Relaxed structures: F-43m ScNiSb(110) on F-43m InP(110)

1 cell of ScNiSb(110) on 1 of InP(110), with [1-10] along [1-10]; the film is strained by −3.0% and −3.0% in the plane and +2.0% along its normal. The learned potential PET-MAD placed the film on the substrate, for up to three pairs of terminations. DFT then relaxed up to 6 Å on each side of the interface, with the rest of the substrate held and the rest of the film rigid, and the same atoms of each slab alone.

The interface (11 In, 11 Ni, 11 P, 11 Sb and 11 Sc atoms), relaxed in r2SCAN+rVV10:
55
Lattice="4.162 0 0 0 5.886 0 0 0 60.48" pbc="T T F"
P 2.079 4.235 7.671
In 4.16 5.468 8.332
In 2.084 2.93 9.891
P 0.002 1.466 9.991
P 2.082 4.383 12.025
In 0.002 5.865 12.085
P 0 1.472 14.131
In 2.081 2.943 14.131
In 0 0 16.212
P 2.081 4.415 16.212
P 0 1.472 18.293
In 2.081 2.943 18.293
In 0 0 20.374
P 2.081 4.415 20.374
P 0 1.472 22.455
In 2.081 2.943 22.455
In 0.002 5.844 24.487
P 2.083 4.38 24.581
P 0.003 1.499 26.511
In 2.084 2.971 26.75
In 0.003 0.003 28.477
P 2.085 4.231 28.975
Sb 0.006 1.506 30.915
Ni 2.086 3.011 30.878
Sc 0.006 4.433 30.91
Ni 0.006 0.003 33.074
Sc 2.087 1.49 33.061
Sb 2.087 4.41 33.084
Ni 2.087 2.951 35.25
Sb 0.006 1.461 35.252
Sc 0.006 4.427 35.258
Ni 0.007 0.011 37.433
Sc 2.087 1.483 37.433
Sb 2.087 4.402 37.433
Sb 0.006 1.459 39.62
Ni 2.088 2.954 39.62
Sc 0.006 4.426 39.62
Ni 0.007 0.011 41.807
Sc 2.087 1.483 41.807
Sb 2.087 4.402 41.807
Sb 0.006 1.459 43.994
Ni 2.088 2.954 43.994
Sc 0.006 4.426 43.994
Ni 0.007 0.011 46.181
Sc 2.087 1.483 46.181
Sb 2.087 4.402 46.181
Sb 0.006 1.459 48.349
Ni 2.088 2.952 48.344
Sc 0.008 4.425 48.345
Ni 0.008 0.003 50.5
Sc 2.09 1.474 50.546
Sb 2.087 4.41 50.514
Ni 2.09 2.853 52.541
Sc 0.006 4.383 52.66
Sb 0.007 1.411 52.864

The strained slab of F-43m ScNiSb(110) alone (11 Ni, 11 Sb and 11 Sc atoms), relaxed in r2SCAN+rVV10:
33
Lattice="4.162 0 0 0 5.886 0 0 0 35.84" pbc="T T F"
Sb 0.009 1.363 6.839
Sc 0.009 4.335 7.066
Ni 2.09 2.85 7.184
Sc 2.091 1.476 9.162
Sb 2.091 4.408 9.194
Ni 0.009 5.845 9.198
Sb 0.009 1.448 11.36
Ni 2.091 2.943 11.373
Sc 0.009 4.413 11.368
Ni 0.01 0.004 13.547
Sc 2.09 1.476 13.547
Sb 2.091 4.395 13.547
Sb 0.01 1.452 15.734
Ni 2.091 2.947 15.734
Sc 0.009 4.419 15.734
Ni 0.01 0.004 17.921
Sc 2.09 1.476 17.921
Sb 2.091 4.395 17.921
Sb 0.01 1.452 20.108
Ni 2.091 2.947 20.108
Sc 0.009 4.419 20.108
Ni 0.01 0.004 22.295
Sc 2.09 1.476 22.294
Sb 2.091 4.395 22.295
Sb 0.009 1.452 24.463
Ni 2.092 2.945 24.458
Sc 0.011 4.419 24.459
Sb 2.09 4.403 26.628
Ni 0.011 5.883 26.614
Sc 2.093 1.468 26.659
Ni 2.093 2.847 28.655
Sc 0.009 4.377 28.774
Sb 0.011 1.404 28.978
